Relaxed surfaces of InGd3O6 (Ia-3)

Miller indices refer to the conventional cell with roughly a = 10.6 Å. A slab's termination, or an adsorbate's site, needn't be the most stable one. Unless it was free, the lattice is the bulk crystal's, which may come from another functional.

A (111) slab (48 Gd, 16 In and 96 O atoms), relaxed in r2SCAN:
160
Lattice="15.066 0 0 7.533 13.0475 0 0 0 26.7059" pbc="T T F"
O 15.025 2.016 7.757
O 20.873 12.004 7.757
O 9.3 12.075 7.757
O 3.82 2.019 8.092
O 11.408 2.299 8.092
O 7.371 8.73 8.092
O 7.316 2.161 8.207
O 9.536 5.256 8.207
O 5.746 5.631 8.207
O 12.858 5.248 8.307
O 19.158 8.511 8.307
O 13.182 12.335 8.307
In 0 0 8.506
Gd 9.4 3.02 8.533
Gd 5.448 3.397 8.533
Gd 7.751 6.631 8.533
Gd 11.653 0.126 8.617
Gd 1.816 2.892 8.617
Gd 9.13 10.029 8.617
Gd 13.37 3.094 8.837
Gd 20.768 10.032 8.837
Gd 11.06 12.969 8.837
In 7.428 0.125 8.928
In 11.244 6.37 8.928
In 3.927 6.552 8.928
Gd 14.708 6.33 9.059
Gd 17.296 9.573 9.059
Gd 13.193 10.193 9.059
O 16.729 7.355 9.22
O 13.071 7.93 9.22
O 15.398 10.81 9.22
O 9.447 0.693 9.377
O 3.41 4.52 9.377
O 9.742 7.834 9.377
O 15.355 4.248 9.639
O 11.067 10.674 9.639
O 18.776 11.174 9.639
O 13.296 0.927 9.813
O 1.688 1.07 9.813
O 7.616 11.051 9.813
O 5.838 3.308 10.736
O 9.282 3.402 10.736
O 7.478 6.338 10.736
O 7.208 0.062 11.099
O 11.408 6.211 11.099
O 3.983 6.774 11.099
O 13.05 3.558 11.173
O 20.526 9.522 11.173
O 11.622 13.015 11.173
O 14.74 6.495 11.269
O 17.137 9.517 11.269
O 13.321 10.082 11.269
Gd 9.169 1.219 11.619
Gd 4.004 4.497 11.619
Gd 9.425 7.331 11.619
Gd 16.897 7.273 11.623
Gd 12.916 7.825 11.623
Gd 15.385 10.997 11.623
In 7.533 4.349 11.801
In 15.023 4.295 11.814
In 11.274 10.938 11.814
In 18.901 10.863 11.814
Gd 2.127 0.925 12.005
Gd 5.607 1.387 12.034
Gd 13.201 1.379 12.005
Gd 11.061 4.162 12.034
Gd 5.931 7.498 12.034
Gd 7.271 10.743 12.005
O 15.318 2.179 12.343
O 9.294 11.74 12.343
O 20.586 12.176 12.343
O 17.013 5.11 12.441
O 10.984 8.806 12.441
O 17.2 12.179 12.441
O 11.037 1.919 12.689
O 3.677 2.53 12.689
O 7.885 8.598 12.689
O 7.59 2.405 12.866
O 5.821 5.272 12.866
O 9.188 5.371 12.866
O 13.411 7.677 13.84
O 16.778 7.776 13.84
O 15.009 10.642 13.84
O 14.713 4.449 14.017
O 18.922 10.518 14.017
O 11.562 11.128 14.017
O 5.399 0.868 14.265
O 11.615 4.241 14.265
O 5.586 7.938 14.265
O 2.013 0.871 14.363
O 13.305 1.307 14.363
O 7.281 10.869 14.363
Gd 15.328 2.305 14.7
Gd 16.668 5.55 14.672
Gd 11.538 8.886 14.672
Gd 9.398 11.668 14.7
Gd 16.992 11.66 14.672
Gd 20.472 12.122 14.7
In 11.325 2.11 14.892
In 3.698 2.185 14.892
In 15.066 8.698 14.905
In 7.576 8.753 14.892
Gd 7.214 2.051 15.083
Gd 9.683 5.222 15.083
Gd 13.174 5.716 15.087
Gd 5.702 5.775 15.083
Gd 18.595 8.551 15.087
Gd 13.429 11.828 15.087
O 9.278 2.965 15.437
O 5.462 3.53 15.437
O 7.859 6.552 15.437
O 10.977 0.033 15.533
O 2.073 3.525 15.533
O 9.549 9.49 15.533
O 18.616 6.273 15.607
O 11.191 6.837 15.607
O 15.391 12.985 15.607
O 15.121 6.71 15.971
O 13.316 9.645 15.971
O 16.761 9.74 15.971
O 14.983 1.997 16.892
O 20.911 11.977 16.892
O 9.304 12.121 16.892
O 3.823 1.873 17.067
O 11.532 2.374 17.067
O 7.244 8.8 17.067
O 12.857 5.214 17.329
O 19.188 8.528 17.329
O 13.153 12.354 17.329
O 7.201 2.238 17.485
O 9.528 5.117 17.485
O 5.871 5.693 17.485
Gd 9.406 2.855 17.647
Gd 5.302 3.475 17.647
Gd 7.891 6.718 17.647
In 18.671 6.495 17.778
In 11.355 6.678 17.778
In 15.172 12.922 17.778
Gd 11.54 0.078 17.868
Gd 1.831 3.015 17.868
Gd 9.228 9.954 17.868
Gd 13.469 3.019 18.089
Gd 20.783 10.155 18.089
Gd 10.946 12.921 18.089
In 0 0 18.199
Gd 14.848 6.416 18.173
Gd 17.151 9.65 18.173
Gd 13.199 10.028 18.173
O 9.417 0.712 18.399
O 3.441 4.536 18.399
O 9.74 7.799 18.399
O 16.852 7.416 18.5
O 13.063 7.792 18.5
O 15.283 10.886 18.5
O 15.228 4.317 18.613
O 11.191 10.748 18.613
O 18.779 11.029 18.613
O 1.726 1.043 18.949
O 13.299 0.973 18.949
O 7.574 11.031 18.949
